Relaxed structures: C2/m NbSb2(001) on P63mc AlN(10-10)

5 cells of NbSb2(001) on 6 of AlN(10-10), with [100] along [0001]; the film is strained by +1.8% and −3.1% in the plane and +0.7% along its normal. The learned potential PET-MAD placed the film on the substrate, for up to three pairs of terminations. DFT then relaxed up to 6 Å on each side of the interface, with the rest of the substrate held and the rest of the film rigid, and the same atoms of each slab alone.

The interface (84 Al, 84 N, 20 Nb and 40 Sb atoms), relaxed in r2SCAN+rVV10:
228
Lattice="0 9.9436 0 -9.3047 -4.9718 0 0 0 44.8" pbc="T T F"
N -6.205 -1.884 6.558
N -6.205 3.088 6.558
N -3.103 3.088 6.558
N -0.002 3.088 6.558
N -3.103 8.06 6.558
N -0.002 8.06 6.558
Al -6.206 -0.134 6.754
Al -3.104 -0.134 6.754
Al -6.206 4.838 6.754
Al -3.104 4.838 6.754
Al -0.003 4.838 6.754
Al -0.003 9.81 6.754
Al -7.755 -2.468 7.324
Al -4.653 -2.468 7.324
Al -7.755 2.504 7.324
Al -4.653 2.504 7.324
Al -1.552 2.504 7.324
Al -1.552 7.476 7.324
N -7.756 0.605 7.387
N -4.655 0.605 7.387
N -1.553 0.605 7.387
N -7.756 5.576 7.387
N -4.655 5.576 7.387
N -1.553 5.576 7.387
N -7.755 -1.907 9.197
N -4.654 -1.907 9.197
Al -7.755 -0.022 9.233
Al -4.654 -0.023 9.233
Al -1.552 -0.022 9.233
N -7.755 3.065 9.197
N -4.654 3.065 9.197
N -1.552 3.065 9.197
Al -7.755 4.949 9.233
Al -4.654 4.949 9.233
Al -1.552 4.949 9.233
N -1.552 8.037 9.197
Al -6.204 -2.482 10.079
N -6.205 0.586 10.083
N -3.103 0.586 10.083
N -0.002 0.586 10.083
Al -6.204 2.49 10.079
Al -3.103 2.49 10.079
Al -0.001 2.49 10.079
N -6.205 5.558 10.083
N -3.103 5.558 10.083
N -0.002 5.558 10.083
Al -3.103 7.461 10.079
Al -0.001 7.461 10.079
N -6.203 -1.906 11.878
Al -6.203 -0.008 11.878
Al -3.102 -0.008 11.878
N -6.203 3.066 11.878
N -3.102 3.066 11.878
N 0 3.066 11.878
Al -6.203 4.963 11.878
Al -3.102 4.963 11.878
Al 0 4.963 11.878
N -3.102 8.038 11.878
N 0 8.038 11.878
Al 0 9.935 11.878
Al -7.754 -2.494 12.773
N -7.754 0.58 12.773
N -4.652 0.58 12.773
N -1.551 0.58 12.773
Al -7.754 2.478 12.773
Al -4.652 2.478 12.773
Al -1.551 2.478 12.773
N -7.754 5.552 12.773
N -4.652 5.552 12.773
N -1.551 5.552 12.773
Al -4.652 7.449 12.773
Al -1.551 7.449 12.773
N -7.754 -1.906 14.564
N -4.652 -1.906 14.564
Al -7.754 -0.008 14.564
Al -4.652 -0.008 14.564
Al -1.551 -0.008 14.564
N -7.754 3.066 14.564
N -4.652 3.066 14.564
N -1.551 3.066 14.564
Al -7.754 4.963 14.564
Al -4.652 4.963 14.564
Al -1.551 4.963 14.564
N -1.551 8.038 14.564
Al -6.203 -2.494 15.459
N -6.203 0.58 15.459
N -3.102 0.58 15.459
N 0 0.58 15.459
Al -6.203 2.477 15.459
Al -3.102 2.478 15.459
Al 0 2.478 15.459
N -6.203 5.552 15.459
N -3.102 5.552 15.459
N 0 5.552 15.459
Al -3.102 7.449 15.459
Al 0 7.449 15.459
N -6.203 -1.906 17.25
Al -6.203 -0.008 17.25
Al -3.102 -0.008 17.25
N -6.203 3.066 17.25
N -3.102 3.066 17.25
N 0 3.066 17.25
Al -6.203 4.963 17.25
Al -3.102 4.963 17.25
Al 0 4.963 17.25
N -3.102 8.038 17.25
N 0 8.038 17.25
Al 0 9.935 17.25
Al -7.754 -2.494 18.145
N -7.754 0.58 18.145
N -4.652 0.58 18.145
N -1.551 0.58 18.145
Al -7.754 2.478 18.145
Al -4.652 2.478 18.145
Al -1.551 2.478 18.145
N -7.754 5.552 18.145
N -4.652 5.552 18.145
N -1.551 5.552 18.145
Al -4.652 7.449 18.145
Al -1.551 7.449 18.145
N -7.754 -1.901 19.93
N -4.651 -1.904 19.934
Al -7.753 -0.005 19.946
Al -4.645 -0.005 19.947
Al -1.543 -0.005 19.941
N -7.754 3.066 19.934
N -4.654 3.067 19.936
N -1.552 3.068 19.934
Al -7.754 4.963 19.931
Al -4.66 4.966 19.941
Al -1.558 4.967 19.947
N -1.548 8.039 19.936
N -9.291 -4.386 20.84
Al -9.302 -2.485 20.818
Al -6.207 -2.485 20.818
N -6.198 0.578 20.844
N -3.086 0.582 20.846
Al -9.303 2.465 20.819
Al -6.205 2.465 20.819
Al -3.101 2.477 20.82
N -0.005 5.549 20.844
N -6.217 5.558 20.84
N -3.117 5.554 20.846
Al -3.101 7.448 20.82
N -9.294 -1.871 22.605
N -6.214 -1.872 22.605
N -9.301 3.067 22.604
N -6.206 3.068 22.605
N -3.093 3.086 22.609
Al -9.268 4.944 22.63
Al -6.242 4.945 22.631
N -3.109 8.056 22.608
Al -6.183 0.016 22.665
Al -3.048 -0.001 22.657
Al -3.154 4.972 22.658
Al -0.018 4.989 22.665
Al -7.754 -2.515 23.476
N -7.752 0.612 23.509
N -4.604 0.604 23.504
N -1.476 0.584 23.531
Al -7.754 2.493 23.504
Al -4.641 2.484 23.478
Al -1.531 2.457 23.456
N -4.728 5.558 23.531
N -1.598 5.577 23.504
Al -4.671 7.431 23.455
Al -1.562 7.457 23.479
N -7.756 5.554 23.615
Nb -0.259 0.807 25.482
Nb -5.92 5.778 25.481
Nb -7.746 0.804 25.643
Nb -4.079 0.8 25.6
Nb -2.105 5.768 25.602
Sb -5.91 2.909 26.003
Sb -0.277 7.88 26.002
Sb -3.997 -2.08 26.051
Sb -7.744 -2.044 26.099
Sb -2.188 2.894 26.053
Sb -5.875 0.091 27.731
Sb -2.14 0.089 27.661
Sb -7.75 5.056 27.681
Sb -4.057 5.061 27.66
Sb -0.323 5.063 27.733
Nb -5.886 -2.777 28.207
Nb -7.749 2.209 28.247
Nb -4.044 2.21 28.233
Nb -0.309 2.194 28.204
Nb -2.149 7.182 28.235
Sb -7.748 -1.893 30.217
Sb -4.027 -1.893 30.217
Sb -5.887 3.078 30.217
Sb -2.166 3.078 30.217
Sb -0.305 8.05 30.217
Sb -7.749 0.808 30.794
Sb -4.027 0.808 30.794
Sb -0.305 0.808 30.794
Sb -5.888 5.78 30.794
Sb -2.166 5.78 30.794
Nb -7.749 -3.302 32.764
Nb -5.888 1.67 32.764
Nb -2.166 1.67 32.764
Nb -4.027 6.642 32.764
Nb -0.305 6.641 32.764
Sb -5.887 -1.174 33.351
Sb -7.748 3.798 33.351
Sb -4.026 3.798 33.351
Sb -0.304 3.798 33.351
Sb -2.165 8.77 33.351
Sb -7.748 1.023 34.983
Sb -4.026 1.023 34.983
Sb -0.304 1.023 34.983
Sb -5.887 5.995 34.983
Sb -2.165 5.995 34.983
Nb -7.747 -1.814 35.535
Nb -4.026 -1.814 35.535
Nb -5.887 3.158 35.535
Nb -2.165 3.158 35.535
Nb -0.304 8.13 35.535
Sb -5.888 -0.824 37.497
Sb -2.166 -0.824 37.497
Sb -7.749 4.148 37.497
Sb -4.027 4.148 37.497
Sb -0.305 4.148 37.497
Sb -7.75 -2.912 38.273
Sb -5.889 2.06 38.273
Sb -2.167 2.06 38.273
Sb -4.028 7.032 38.273
Sb -0.306 7.032 38.273

The strained slab of C2/m NbSb2(001) alone (20 Nb and 40 Sb atoms), relaxed in r2SCAN+rVV10:
60
Lattice="0 9.9436 0 -9.3047 -4.9718 0 0 0 25.6" pbc="T T F"
Sb -7.744 -1.987 6.523
Sb -4.022 -1.987 6.523
Sb -5.883 2.984 6.523
Sb -2.161 2.985 6.523
Sb -0.3 7.956 6.523
Nb -7.747 0.903 6.588
Nb -4.025 0.903 6.588
Nb -0.303 0.903 6.588
Nb -5.887 5.875 6.588
Nb -2.164 5.875 6.588
Sb -5.889 0.082 8.519
Sb -2.167 0.082 8.519
Sb -7.75 5.054 8.519
Sb -4.028 5.054 8.519
Sb -0.306 5.054 8.519
Nb -5.886 -2.754 8.956
Nb -7.747 2.218 8.956
Nb -4.025 2.218 8.956
Nb -0.304 2.218 8.956
Nb -2.164 7.189 8.956
Sb -7.747 -1.867 10.988
Sb -4.025 -1.867 10.988
Sb -5.886 3.105 10.988
Sb -2.164 3.105 10.988
Sb -0.303 8.077 10.988
Sb -7.747 0.835 11.566
Sb -4.025 0.835 11.566
Sb -0.303 0.835 11.566
Sb -5.886 5.807 11.566
Sb -2.164 5.807 11.566
Nb -7.747 -3.276 13.535
Nb -5.886 1.696 13.535
Nb -2.164 1.696 13.535
Nb -4.025 6.668 13.535
Nb -0.303 6.668 13.535
Sb -5.886 -1.147 14.123
Sb -2.164 -1.147 14.123
Sb -7.747 3.825 14.123
Sb -4.025 3.824 14.123
Sb -0.303 3.825 14.123
Sb -7.747 1.049 15.754
Sb -4.025 1.049 15.754
Sb -0.303 1.049 15.754
Sb -5.886 6.021 15.754
Sb -2.164 6.021 15.754
Nb -7.746 -1.788 16.306
Nb -4.024 -1.788 16.306
Nb -5.885 3.184 16.306
Nb -2.163 3.184 16.306
Nb -0.302 8.156 16.306
Sb -5.887 -0.798 18.268
Sb -2.165 -0.798 18.268
Sb -7.747 4.174 18.268
Sb -4.026 4.174 18.268
Sb -0.304 4.174 18.268
Sb -7.748 -2.885 19.044
Sb -5.887 2.087 19.044
Sb -2.165 2.087 19.044
Sb -4.026 7.058 19.044
Sb -0.304 7.058 19.044

The interface (84 Al, 84 N, 20 Nb and 40 Sb atoms), relaxed in r2SCAN+rVV10:
228
Lattice="0 9.9436 0 -9.3047 -4.9718 0 0 0 46.08" pbc="T T F"
N -6.205 -1.884 6.716
N -6.205 3.088 6.716
N -3.103 3.088 6.716
N -0.002 3.088 6.716
N -3.103 8.06 6.716
N -0.002 8.06 6.716
Al -6.206 -0.134 6.912
Al -3.104 -0.134 6.912
Al -6.206 4.838 6.912
Al -3.104 4.838 6.912
Al -0.003 4.838 6.912
Al -0.003 9.81 6.912
Al -7.755 -2.468 7.482
Al -4.653 -2.468 7.482
N -7.756 0.605 7.545
N -4.655 0.605 7.545
N -1.553 0.605 7.545
Al -7.755 2.504 7.482
Al -4.653 2.504 7.482
Al -1.552 2.504 7.482
N -7.756 5.576 7.545
N -4.655 5.576 7.545
N -1.553 5.576 7.545
Al -1.552 7.476 7.482
N -7.755 -1.907 9.355
N -4.654 -1.907 9.355
Al -7.755 -0.022 9.391
Al -4.654 -0.023 9.391
Al -1.552 -0.022 9.391
N -7.755 3.065 9.355
N -4.654 3.065 9.355
N -1.552 3.065 9.355
Al -7.755 4.949 9.391
Al -4.654 4.949 9.391
Al -1.552 4.949 9.391
N -1.552 8.037 9.355
Al -6.204 -2.482 10.237
N -6.205 0.586 10.241
N -3.103 0.586 10.241
N -0.002 0.586 10.241
Al -6.204 2.49 10.237
Al -3.103 2.49 10.237
Al -0.001 2.49 10.237
N -6.205 5.558 10.241
N -3.103 5.558 10.241
N -0.002 5.558 10.241
Al -3.103 7.461 10.237
Al -0.001 7.461 10.237
N -6.203 -1.906 12.036
Al -6.203 -0.008 12.036
Al -3.102 -0.008 12.036
N -6.203 3.066 12.036
N -3.102 3.066 12.036
N 0 3.066 12.036
Al -6.203 4.963 12.036
Al -3.102 4.963 12.036
Al 0 4.963 12.036
N -3.102 8.038 12.036
N 0 8.038 12.036
Al 0 9.935 12.036
Al -7.754 -2.494 12.931
N -7.754 0.58 12.931
N -4.652 0.58 12.931
N -1.551 0.58 12.931
Al -7.754 2.478 12.931
Al -4.652 2.478 12.931
Al -1.551 2.478 12.931
N -7.754 5.552 12.931
N -4.652 5.552 12.931
N -1.551 5.552 12.931
Al -4.652 7.449 12.931
Al -1.551 7.449 12.931
N -7.754 -1.906 14.722
N -4.652 -1.906 14.722
Al -7.754 -0.008 14.722
Al -4.652 -0.008 14.722
Al -1.551 -0.008 14.722
N -7.754 3.066 14.722
N -4.652 3.066 14.722
N -1.551 3.066 14.722
Al -7.754 4.963 14.722
Al -4.652 4.963 14.722
Al -1.551 4.963 14.722
N -1.551 8.038 14.722
Al -6.203 -2.494 15.617
N -6.203 0.58 15.617
N -3.102 0.58 15.617
N 0 0.58 15.617
Al -6.203 2.477 15.617
Al -3.102 2.478 15.617
Al 0 2.478 15.617
N -6.203 5.552 15.617
N -3.102 5.552 15.617
N 0 5.552 15.617
Al -3.102 7.449 15.617
Al 0 7.449 15.617
N -6.203 -1.906 17.408
Al -6.203 -0.008 17.408
Al -3.102 -0.008 17.408
N -6.203 3.066 17.408
N -3.102 3.066 17.408
N 0 3.066 17.408
Al -6.203 4.963 17.408
Al -3.102 4.963 17.408
Al 0 4.963 17.408
N -3.102 8.038 17.408
N 0 8.038 17.408
Al 0 9.935 17.408
Al -7.754 -2.494 18.303
N -7.754 0.58 18.303
N -4.652 0.58 18.303
N -1.551 0.58 18.303
Al -7.754 2.478 18.303
Al -4.652 2.478 18.303
Al -1.551 2.478 18.303
N -7.754 5.552 18.303
N -4.652 5.552 18.303
N -1.551 5.552 18.303
Al -4.652 7.449 18.303
Al -1.551 7.449 18.303
N -7.758 -1.906 20.098
N -4.655 -1.902 20.102
Al -7.757 -0.008 20.096
Al -4.654 -0.008 20.104
Al -1.55 -0.009 20.104
N -7.751 3.066 20.098
N -4.658 3.07 20.08
N -1.548 3.07 20.08
Al -7.753 4.963 20.096
Al -4.646 4.972 20.1
Al -1.558 4.972 20.1
N -1.551 8.04 20.103
Al -3.103 2.488 20.949
N -9.302 -4.389 21.006
Al -6.208 -2.501 20.988
N -9.301 0.579 20.984
N -6.208 0.582 21.006
N -3.102 0.588 21.007
Al -9.302 2.473 20.988
Al -6.195 2.478 20.98
Al -0.011 2.478 20.979
N -6.208 5.549 20.983
N -3.101 5.557 20.993
Al -3.103 7.443 21
N -3.103 3.089 22.709
N -6.234 -1.89 22.786
Al -6.242 -0.001 22.804
Al -3.102 0.005 22.81
N -9.277 3.081 22.787
N -6.168 3.059 22.784
N -0.04 3.058 22.783
Al -9.269 4.97 22.804
Al -6.142 4.986 22.793
Al -0.064 4.986 22.793
N -3.103 8.073 22.802
Al -3.103 5.014 22.855
Al -4.602 2.492 23.634
Al -1.606 2.492 23.637
Al -4.667 7.409 23.647
Al -1.539 7.41 23.649
Al -7.78 -2.523 23.654
N -7.806 0.583 23.696
N -4.678 0.614 23.697
N -1.528 0.615 23.697
Al -7.732 2.449 23.659
N -7.705 5.556 23.693
N -4.655 5.601 23.65
N -1.551 5.6 23.652
Sb -8.223 -0.666 25.561
Sb -4.818 -0.553 25.582
Sb -1.38 -0.555 25.588
Sb -7.29 4.31 25.563
Sb -3.1 3.164 25.965
Nb -4.994 5.125 27.336
Nb -1.218 5.123 27.338
Nb -6.712 0.223 27.643
Nb -3.104 0.373 27.594
Nb -8.806 5.186 27.647
Sb -3.108 7.282 27.909
Sb -6.823 -2.642 27.981
Sb -8.7 2.328 27.977
Sb -5.051 2.396 28.153
Sb -1.167 2.393 28.156
Sb -8.72 -0.424 29.643
Sb -6.809 4.547 29.649
Sb -3.111 4.556 29.593
Sb -4.942 -0.44 29.735
Sb -1.278 -0.438 29.74
Nb -4.959 6.658 30.192
Nb -1.262 6.66 30.19
Nb -8.662 -3.262 30.276
Nb -6.871 1.707 30.276
Nb -3.111 1.722 30.269
Sb -6.833 -2.406 32.212
Sb -8.694 2.566 32.212
Sb -4.972 2.566 32.212
Sb -1.25 2.566 32.212
Sb -3.112 7.538 32.212
Sb -6.833 0.296 32.79
Sb -3.112 0.296 32.79
Sb -8.694 5.268 32.79
Sb -4.973 5.268 32.79
Sb -1.251 5.268 32.79
Nb -8.695 1.162 34.752
Nb -4.973 1.162 34.752
Nb -1.251 1.162 34.752
Nb -6.834 6.134 34.752
Nb -3.112 6.134 34.752
Sb -8.695 -1.667 35.311
Sb -4.973 -1.667 35.311
Sb -6.835 3.305 35.311
Sb -3.113 3.305 35.311
Sb -1.252 8.277 35.311
Sb -8.694 -4.444 36.998
Sb -6.833 0.527 36.998
Sb -3.112 0.527 36.998
Sb -4.972 5.499 36.998
Sb -1.25 5.499 36.998
Nb -6.835 -2.286 37.501
Nb -8.696 2.686 37.501
Nb -4.974 2.686 37.501
Nb -1.252 2.686 37.501
Nb -3.113 7.657 37.501
Sb -8.7 -1.217 39.304
Sb -4.978 -1.217 39.304
Sb -6.839 3.755 39.304
Sb -3.117 3.755 39.304
Sb -1.256 8.726 39.304

The strained slab of C2/m NbSb2(001) alone (20 Nb and 40 Sb atoms), relaxed in r2SCAN+rVV10:
60
Lattice="0 9.9436 0 -9.3047 -4.9718 0 0 0 26.88" pbc="T T F"
Sb -7.248 5.445 6.613
Sb -3.286 5.435 6.61
Sb -5.272 0.571 6.659
Sb -8.905 -1.124 6.798
Sb -1.63 8.829 6.798
Nb -5.269 5.246 8.523
Nb -9.125 -4.806 8.564
Nb -7.222 0.204 8.564
Nb -3.32 0.204 8.566
Nb -1.412 5.139 8.559
Sb -7.162 -2.595 9.009
Sb -5.272 2.433 8.966
Sb -3.382 7.351 9.012
Sb -8.98 2.353 9.067
Sb -1.56 2.352 9.069
Sb -5.274 -0.471 10.67
Sb -7.153 4.517 10.698
Sb -3.39 4.516 10.695
Sb -8.985 -0.46 10.789
Sb -1.561 -0.461 10.789
Nb -9.024 -3.309 11.222
Nb -7.128 1.665 11.227
Nb -3.412 1.666 11.224
Nb -5.267 6.617 11.228
Nb -1.525 6.636 11.221
Sb -7.131 -2.442 13.208
Sb -8.992 2.53 13.208
Sb -5.271 2.53 13.208
Sb -1.549 2.53 13.208
Sb -3.41 7.501 13.208
Sb -8.992 -4.712 13.785
Sb -7.132 0.26 13.785
Sb -3.41 0.26 13.785
Sb -5.271 5.232 13.785
Sb -1.549 5.232 13.785
Nb -8.993 1.125 15.747
Nb -5.271 1.125 15.747
Nb -1.55 1.125 15.747
Nb -7.132 6.097 15.747
Nb -3.41 6.097 15.747
Sb -8.993 -1.703 16.307
Sb -5.272 -1.703 16.307
Sb -7.133 3.269 16.307
Sb -3.411 3.269 16.307
Sb -1.55 8.241 16.307
Sb -8.992 -4.481 17.994
Sb -7.131 0.491 17.994
Sb -3.41 0.491 17.994
Sb -5.271 5.463 17.994
Sb -1.549 5.463 17.994
Nb -7.133 -2.323 18.497
Nb -8.994 2.649 18.497
Nb -5.272 2.649 18.497
Nb -1.55 2.649 18.497
Nb -3.411 7.621 18.497
Sb -8.998 -1.254 20.3
Sb -5.276 -1.254 20.3
Sb -7.137 3.718 20.3
Sb -3.415 3.718 20.3
Sb -1.554 8.69 20.3
